Relaxed structures: amorphous Al53B28Na14Sr5 oxide

A learned potential made each cell by melting and quenching, and DFT then relaxed it at 0 K.

A cell of the glass, with its volume free (Al22B12Na6O56Sr2), relaxed in r2SCAN+rVV10:
98
Lattice="10.7093 0 0 0 10.7093 0 0 0 10.7093" pbc="T T T"
O 7.066 1.702 0.026
O 8.319 9.229 0.017
O 5.629 10.073 0.027
O 0.057 9.727 0.22
O 1.301 1.853 0.363
Al 4.354 0.432 0.641
Al 5.69 2.651 0.575
B 2.445 4.658 0.618
Al 8.087 7.352 0.579
O 2.884 10.302 0.748
O 9.782 6.768 0.77
Al 1.257 0.102 0.936
B 6.6 4.852 1.014
O 3.535 5.383 1.089
O 1.242 4.496 1.19
O 1.959 7.595 1.207
O 6.956 6.093 1.29
O 9.462 2.756 1.461
Al 3.67 7.17 1.508
Al 0.541 2.93 1.569
O 6.846 3.693 1.736
O 4.924 1.631 1.87
B 9.846 7.275 2.019
B 1.508 7.2 2.413
O 8.621 7.812 2.431
O 4.889 7.933 2.426
O 0.851 0.174 2.622
Al 8.249 3.093 2.832
O 0.218 7.332 2.855
O 1.335 2.448 3.048
O 2.512 6.732 3.247
B 1.533 1.102 3.359
O 7.179 1.752 3.422
Al 5.434 1.55 3.549
O 8.417 4.695 3.55
Na 6.646 6.173 3.593
Al 5.245 8.887 3.797
O 8.914 10.201 3.898
O 4.996 10.627 4.022
Al 8.384 8.583 4.059
O 2.399 0.758 4.327
O 9.36 2.319 4.254
Na 0.308 9.42 4.349
Al 8.297 0.923 4.54
O 6.723 8.346 4.473
O 4.763 2.632 4.721
O 10.466 4.328 4.746
B 9.134 4.787 4.699
Sr 2.404 3.662 4.866
Al 2.927 7.193 4.897
O 3.888 8.671 4.947
B 10.377 2.923 5.009
Al 3.505 10.436 5.185
O 9.386 7.881 5.272
O 1.473 7.824 5.607
O 3.569 5.804 5.659
O 0.458 2.339 5.867
O 8.541 5.204 5.854
O 7.647 0.738 6.13
Al 4.73 2.337 6.455
Al 9.13 6.747 6.511
O 4.153 0.643 6.602
O 2.097 9.903 6.554
B 1.595 8.628 6.693
Na 6.76 9.209 6.662
O 3.567 3.465 7.067
B 7.018 1.144 7.28
O 6.302 2.35 7.283
Al 3.523 5.203 7.306
O 7.645 7.12 7.357
O 10.375 6.309 7.676
B 0.964 6.686 7.787
Al 3.008 0.067 7.851
O 1.203 8.106 7.9
Na 10.668 2.016 7.98
O 1.995 5.84 7.968
Sr 7.242 4.529 8.077
O 7.043 0.297 8.336
O 4.834 5.532 8.398
O 2.084 1.318 8.582
B 7.251 7.427 8.621
O 6.324 8.403 8.779
O 3.657 9.53 8.82
O 9.057 3.386 9.317
O 7.779 6.708 9.654
Al 4.91 8.767 9.689
Na 10.175 5.315 9.823
Al 2.631 2.32 9.856
Na 1.882 8.565 9.965
Al 7.196 10.703 10.047
O 9.139 0.561 10.137
O 2.803 4.115 10.082
Al 4.396 5.513 10.068
O 4.302 1.9 10.28
O 4.327 7.291 10.498
Al 8.755 2.264 10.559
O 5.751 4.426 10.647
B 9.49 10.021 10.638

A cell of the glass, with its volume free (Al22B12Na6O56Sr2), relaxed in r2SCAN+rVV10:
98
Lattice="10.791 0 0 0 10.791 0 0 0 10.791" pbc="T T T"
O 4.586 3.667 0.007
Al 7.753 10.085 0.444
O 4.677 8.979 0.475
Na 6.518 2.536 0.66
O 9.282 6.579 0.765
O 0.71 10.754 0.829
Al 9.943 0.753 0.888
B 1.099 9.441 0.866
Sr 1.347 6.176 1.13
O 6.505 0.297 1.18
B 4.468 4.127 1.237
O 7.206 8.319 1.205
O 3.534 0.027 1.524
O 9.675 2.296 1.523
O 3.302 4.734 1.815
Al 5.182 10.143 1.783
O 9.015 10.278 1.823
O 0.668 8.612 1.907
O 2.492 2.085 1.961
Al 8.139 7.018 1.975
O 5.512 3.981 2.169
B 2.852 0.863 2.411
O 0.737 4.27 2.605
Al 10.087 9.287 2.747
Al 2.333 3.625 2.758
Al 10.289 3.102 2.896
O 7.339 5.883 3.084
O 9.109 7.92 3.285
O 3.992 7.426 3.405
O 5.474 9.825 3.436
Al 5.82 4.989 3.52
Na 7.426 0.045 3.624
O 2.653 0.423 3.697
O 0.248 1.719 3.943
O 9.15 3.662 4.084
B 3.434 6.427 4.14
O 10.555 10.182 4.158
B 10.143 0.684 4.354
O 4.238 5.286 4.429
Al 4.85 8.589 4.414
Na 1.893 9.066 4.388
O 2.582 3.117 4.491
B 8.688 7.782 4.616
Al 8.226 5.048 4.659
O 2.193 6.553 4.669
Al 1.814 1.541 4.771
O 8.983 1.097 4.871
O 6.633 4.263 4.887
O 8.783 6.605 5.23
O 5.972 7.57 5.288
O 8.003 8.788 5.259
Al 9.054 2.733 5.717
Al 3.582 4.027 5.656
O 3.82 9.164 5.738
B 7.023 8.034 5.961
O 4.746 2.919 6.322
O 1.768 0.81 6.374
O 8.676 4.416 6.38
Al 1.879 6.315 6.416
O 10.612 2.695 6.522
Al 6.361 3.611 6.524
O 7.51 2.163 6.685
O 0.224 6.489 6.8
O 2.688 4.847 6.857
B 3.743 8.521 6.982
O 6.436 0.048 7.18
Sr 4.105 0.715 7.227
B 7.583 0.821 7.158
O 2.757 7.629 7.239
Al 9.737 5.47 7.313
O 7.079 7.9 7.351
O 8.722 0.3 7.605
B 1.088 0.841 7.603
B 0.351 3.013 7.712
O 6.157 4.893 7.651
O 4.607 8.949 7.967
Al 6.302 9.346 8.111
O 0.485 10.562 8.143
O 1.126 2.07 8.336
O 0.031 4.25 8.325
Al 6.909 6.258 8.336
O 8.657 6.101 8.604
Na 1.09 8.312 8.595
Al 9.655 10.293 8.836
Na 4.081 4.897 8.942
O 3.473 0.422 9.421
B 0.822 4.964 9.354
O 9.712 8.651 9.419
O 0.348 6.24 9.617
O 6.022 6.696 9.743
O 6.879 9.412 9.736
Al 9.554 6.99 9.877
O 1.842 4.466 9.99
O 8.976 0.324 10.275
Na 2.673 2.385 10.352
Al 3.36 10.033 10.617
Al 6.048 8.105 10.666
O 1.979 8.921 10.749

A cell of the glass, with its volume free (Al24B12Na6O59Sr2), relaxed in r2SCAN+rVV10:
103
Lattice="10.7688 0 0 0 10.7688 0 0 0 10.7688" pbc="T T T"
Na 0.314 5.201 0.099
O 9.833 0.685 0.349
Al 0.929 0.862 0.294
Al 9.716 2.503 0.364
O 5.875 9.069 0.523
O 2.413 1.908 0.739
O 5.225 2.416 0.66
Al 5.514 4.262 0.666
O 2.839 8.32 0.849
Al 4.156 9.472 0.82
O 8.696 9.04 0.868
O 0.945 10.088 1.249
O 9.35 4.005 1.32
B 1.641 2.844 1.486
Al 9.948 10.13 1.494
O 0.39 2.198 1.62
O 7.082 3.515 1.733
Al 7.139 9.546 1.743
O 5.355 5.494 1.903
Al 6.276 1.943 2.018
O 1.896 4.02 1.996
B 8.192 4.314 1.966
O 7.173 0.488 2.051
Na 3.098 5.946 2.107
Al 2.061 9.251 2.413
O 3.696 10.047 2.388
O 8.059 5.334 2.872
O 1.645 7.664 3.051
Na 9.163 7.459 3.171
O 7.209 8.736 3.248
O 9.876 9.997 3.213
Al 6.327 5.508 3.304
O 5.323 2.188 3.447
Sr 0.159 3.792 3.697
O 0.037 6.116 3.891
O 1.402 10.277 3.893
B 0.101 10.735 3.864
B 1.065 6.943 4.063
Na 8.042 0.296 4.439
Sr 3.764 0.459 4.373
O 10.419 1.147 4.427
O 5.887 4.296 4.591
O 6.011 6.751 4.554
B 5.541 2.842 4.695
Al 6.564 8.429 4.838
O 1.985 2.31 4.921
O 3.463 5.57 5.228
O 5.32 9.555 5.334
O 6.64 2.16 5.434
O 1.634 7.126 5.356
O 4.29 2.741 5.558
Al 5.176 5.602 5.657
B 2.952 2.764 5.791
B 2.851 6.657 5.77
Al 0.554 1.632 5.878
O 7.785 8.646 6.096
Na 7.901 4.474 6.223
Na 1.785 9.163 6.233
O 10.481 2.962 6.597
O 3.54 7.389 6.707
O 0.618 0.181 6.794
B 6.55 1.928 6.818
Al 5.167 10.142 6.962
O 2.455 2.878 7.084
O 6.057 5.726 7.133
O 3.469 10.511 7.174
O 6.154 0.736 7.289
O 9.241 6.552 7.35
Al 8.55 8.124 7.527
O 6.927 2.941 7.653
B 9.834 5.561 8.006
B 3.414 2.945 8.089
O 4.216 3.985 8.124
Al 10.672 3.498 8.242
O 0.363 5.239 8.18
Al 3.912 7.884 8.292
Al 10.545 10.728 8.267
O 5.335 8.971 8.353
O 9.82 9.12 8.437
O 9.169 1.004 8.461
O 9.016 4.439 8.484
Al 5.37 5.151 8.589
Al 2.82 10.645 8.801
O 3.42 1.882 8.953
O 2.522 8.734 8.975
Al 7.624 3.556 9.086
O 7.769 8.014 9.22
O 4.342 6.465 9.295
O 1.162 0.238 9.403
B 8.235 0.98 9.446
Al 6.545 9.247 9.622
O 7.361 10.766 9.727
O 0.135 2.903 9.871
O 6.466 4.597 9.891
Al 9.319 8.413 10.047
B 3.428 5.695 10.124
O 8.132 2.265 10.163
O 2.19 6.16 10.268
Al 1.717 7.857 10.335
O 3.866 10.705 10.342
Al 3.9 1.702 10.615
O 0.001 7.654 10.559
O 3.92 4.586 10.687

A cell of the glass, with its volume free (Al22B12Na6O56Sr2), relaxed in r2SCAN+rVV10:
98
Lattice="10.7368 0 0 0 10.7368 0 0 0 10.7368" pbc="T T T"
O 2.596 3.672 0.001
Al 6.105 4.709 0.108
Sr 4.679 0.192 0.378
B 8.24 2.738 0.543
O 6.966 3.215 0.524
Al 10.196 6.884 0.466
O 6.941 10.106 0.506
O 1.258 1.853 0.555
Al 1.024 0.114 0.66
O 0.58 5.586 0.682
O 6.68 6.123 0.96
Al 8.57 10.733 1.051
O 10.307 10.126 1.278
O 4.833 4.577 1.369
Na 7.287 8.096 1.391
O 2.395 10.163 1.406
O 8.499 1.708 1.457
Al 3.401 3.701 1.634
Na 0.121 3.549 1.722
O 9.642 7.761 1.874
O 3.781 2.084 2.092
B 9.893 9.118 2.344
Al 5.759 5.751 2.423
O 4.327 9.549 2.514
B 3.068 10.122 2.583
O 8.549 9.763 2.653
O 2.444 4.557 2.855
O 4.36 6.694 3.062
Sr 7.19 2.751 3.376
O 1.646 7.484 3.367
Al 2.763 6.193 3.535
O 0.026 9.227 3.476
O 6.726 4.987 3.611
O 6.513 8.057 3.618
O 2.68 0.079 3.703
Al 4.802 8.331 3.681
Al 3.615 1.576 3.761
Na 8.88 6.368 3.764
B 0.935 8.399 4.033
O 0.149 3.635 4.067
Al 7.7 9.224 4.13
O 5.283 1.444 4.258
Al 1.82 3.93 4.5
O 6.926 10.61 4.834
O 2.786 2.566 4.923
B 5.98 0.75 5.197
O 2.524 5.494 5.179
O 8.762 8.331 5.157
O 3.952 8.504 5.152
Na 1.29 0.791 5.37
O 8.762 2.171 5.445
Al 9.892 3.517 5.498
Na 6.68 6.246 5.496
O 1.03 8.604 5.455
O 8.906 4.968 5.603
O 9.927 0.139 5.812
Al 10.042 9.112 6.013
B 8.898 0.97 6.113
Al 2.698 8.827 6.272
O 5.797 1.136 6.526
O 0.498 3.548 6.677
Al 3.213 5.794 6.799
O 4.885 5.235 6.943
B 9.027 5.253 6.956
Na 4.047 2.787 7.089
O 2.424 10.381 7.05
O 8.061 0.647 7.19
O 9.593 6.431 7.308
O 3.003 7.462 7.428
B 6.723 0.693 7.466
B 1.123 4.14 7.724
O 2.436 4.494 7.686
O 9.942 8.961 7.745
O 8.724 4.257 7.855
O 6.692 6.378 7.915
B 5.699 5.365 8.045
O 6.262 0.235 8.659
Al 9.315 7.431 8.681
B 6.508 7.468 8.738
Al 2.489 10.712 8.744
O 7.642 8.282 8.947
O 0.54 4.439 8.975
O 5.621 4.637 9.167
Al 3.587 7.807 9.158
O 5.35 7.783 9.287
Al 10.292 9.723 9.264
Al 9.496 4.495 9.397
O 2.899 1.609 9.479
O 3.445 9.508 9.51
Al 7.366 9.97 9.551
O 0.969 10.595 9.625
O 2.844 6.483 9.943
O 8.946 10.624 9.905
O 9.084 6.103 9.973
O 10.423 8.125 9.972
Al 1.755 5.211 10.188
B 2.21 2.324 10.443
O 9.283 3.293 10.62

A cell of the glass, with its volume free (Al22B12Na6O56Sr2), relaxed in r2SCAN+rVV10:
98
Lattice="10.6039 0 0 0 10.6039 0 0 0 10.6039" pbc="T T T"
B 10.268 0.699 0.29
O 5.751 5.169 0.265
O 4.045 9.904 0.266
O 0.329 10.126 0.274
B 5.197 6.383 0.442
O 0.259 1.979 0.539
Al 4.886 3.526 0.514
O 8.483 5.648 0.694
O 3.756 2.024 0.869
O 3.982 6.562 1.014
O 2.216 8.777 1.769
Al 0.491 9.179 1.775
O 10.279 7.666 2.019
Al 3.681 9.895 2.024
Na 1.498 3.727 2.204
O 4.593 3.639 2.328
Al 3.125 7.38 2.262
Al 8.116 5.897 2.354
O 5.257 0.53 2.517
Al 4.063 1.888 2.679
O 6.992 7.139 2.677
O 2.748 0.592 2.778
O 4.392 8.517 2.919
B 6.555 0.418 3.039
O 0.103 10.31 3.019
O 7.189 4.566 3.138
O 1.943 6.461 3.254
O 7.327 1.501 3.36
Al 0.09 6.761 3.408
O 6.994 9.779 3.356
Al 5.482 4.538 3.505
O 9.454 5.439 3.542
Al 6.077 8.302 3.513
Al 1.293 0.617 3.839
O 0.885 2.312 3.978
Na 9.127 9.307 4.176
O 4.516 5.891 4.252
O 3.97 1.958 4.493
O 2.248 4.128 4.469
Al 8.141 4.684 4.659
Al 2.76 5.742 4.675
B 1.312 3.225 4.905
O 10.375 7.567 4.869
Al 7.891 1.519 5.008
O 5.623 3.613 4.969
Na 4.392 10.306 5.148
O 5.821 8.143 5.248
B 4.744 2.667 5.317
O 1.766 0 5.421
O 8.618 3.137 5.433
O 7.184 5.652 5.749
Al 5.635 6.472 5.667
O 8.983 0.384 5.795
O 6.394 0.938 5.869
O 2.061 6.519 6.112
O 0.841 3.283 6.185
Al 0.446 7.364 6.401
B 1.85 9.724 6.444
O 4.761 2.406 6.721
Al 9.835 3.1 6.807
Na 6.916 9.316 6.827
B 5.974 1.719 6.901
O 4.613 6 7.018
O 0.872 8.965 6.984
O 3.162 9.696 7
B 9.2 0.48 7.175
Na 2.643 1.714 7.32
Al 3.004 6.293 7.623
O 10.039 6.607 7.609
O 9.756 1.617 7.704
O 9.258 4.33 7.934
B 3.676 8.79 7.929
O 6.797 2.002 7.956
B 9.097 5.715 8.029
O 8.757 10.077 7.993
Sr 6.051 4.461 8.158
O 4.994 8.897 8.256
O 2.16 5.111 8.548
O 2.896 7.812 8.478
O 7.924 6.082 8.689
O 4.525 1.01 8.891
Na 0.344 8.356 9.225
Al 6.112 1.323 9.447
O 1.922 1.446 9.517
B 2.595 4.279 9.499
O 3.895 3.96 9.662
Al 8.387 9.959 9.704
O 6.661 10.294 9.906
Al 5.355 9.101 9.95
Al 3.451 0.886 10.188
O 8.698 8.359 10.166
B 1.309 2.353 10.307
Al 7.818 6.902 10.258
Sr 8.702 3.364 10.412
O 1.588 3.701 10.354
O 6.342 2.68 10.501
O 5.986 7.481 10.517
O 8.955 0.796 10.566

A cell of the glass, with its volume free (Al23B11Na6O57Sr3), relaxed in r2SCAN+rVV10:
100
Lattice="10.5243 0 0 0 10.5243 0 0 0 10.5243" pbc="T T T"
O 6.283 0.338 0.187
O 0.202 8.076 0.267
O 2.472 6.306 0.434
O 8.522 10.281 0.356
O 6.803 7.926 0.536
O 7.953 5.477 0.598
Al 10.196 9.683 0.645
O 10.294 5.051 0.683
Sr 4.966 2.434 0.761
O 5.173 5.679 0.803
B 8.998 4.711 1.038
Al 0.621 6.574 1.02
O 2.031 2.018 1.264
Al 7.215 9.478 1.363
Al 6.74 6.342 1.519
Al 3.932 6.825 1.618
O 3.422 8.52 1.671
O 8.752 3.575 1.804
Na 10.387 2.114 2.158
O 10.199 10.251 2.349
O 8.435 8.657 2.436
O 0.543 6.839 2.744
Al 2.765 2.066 2.808
O 6.255 2.456 2.767
O 3.554 3.594 2.79
O 5.561 7.101 2.772
O 4.052 0.822 2.898
O 6.23 9.93 2.855
O 3.198 5.943 3.015
Al 3.407 9.639 3.005
Al 7.557 3.573 3.097
O 7.226 5.336 3.126
B 9.359 9.464 3.088
B 3.811 4.735 3.429
Al 5.806 1.004 3.703
Al 5.875 8.508 3.82
Al 1.722 6.465 3.917
Na 9.017 7.033 3.921
O 1.929 9.884 3.895
O 1.663 1.75 4.124
O 10.179 3.323 4.251
O 4.722 4.838 4.434
Al 6.112 5.948 4.359
O 4.266 8.871 4.386
O 7.474 1.019 4.542
O 9.368 9.399 4.465
B 1.492 0.412 4.569
O 1.339 4.919 4.64
B 0.035 4.54 4.705
O 7.735 3.375 4.905
O 6.693 7.552 5.014
O 9.642 5.365 5.412
O 1.966 7.409 5.352
O 5.072 0.877 5.494
B 7.801 2.072 5.472
Al 0.242 2.169 5.459
Al 8.562 10.415 5.631
O 0.807 0.471 5.751
Al 3.442 8.202 5.846
O 9.105 1.625 5.999
O 6.678 5.391 6.08
Na 0.449 8.867 6.099
Al 8.234 4.581 6.154
O 4.489 6.967 6.489
O 6.936 10.123 6.504
B 6.07 0.762 6.65
O 6.825 2.046 6.715
Na 1.051 5.786 6.735
Al 3.755 0.6 6.752
O 0.847 3.139 6.822
Sr 4.423 4.279 6.818
Al 6.211 6.959 6.832
O 3.026 9.565 6.894
O 2.985 2.141 7.068
O 9.083 9.645 7.197
B 1.781 2.543 7.632
B 7.746 9.389 7.605
O 8.472 3.961 7.742
O 7.341 8.005 7.667
O 5.203 0.672 7.822
Na 10.008 0.904 8.312
Al 7.307 2.826 8.358
O 6.014 6.327 8.639
O 1.501 6.027 8.824
O 1.476 2.394 8.948
O 7.25 9.802 8.932
Na 10.397 4.275 9.026
O 5.89 3.551 9.142
O 3.589 4.935 9.243
O 8.001 1.563 9.32
Al 6.431 7.97 9.304
O 4.821 8.688 9.309
Al 5.077 10.387 9.419
Al 5.302 5.141 9.643
B 2.507 5.703 9.634
Sr 2.383 8.659 9.61
B 7.607 0.348 9.904
O 3.577 0.616 9.939
O 0.767 0.056 10.127
Al 1.989 1.289 10.233
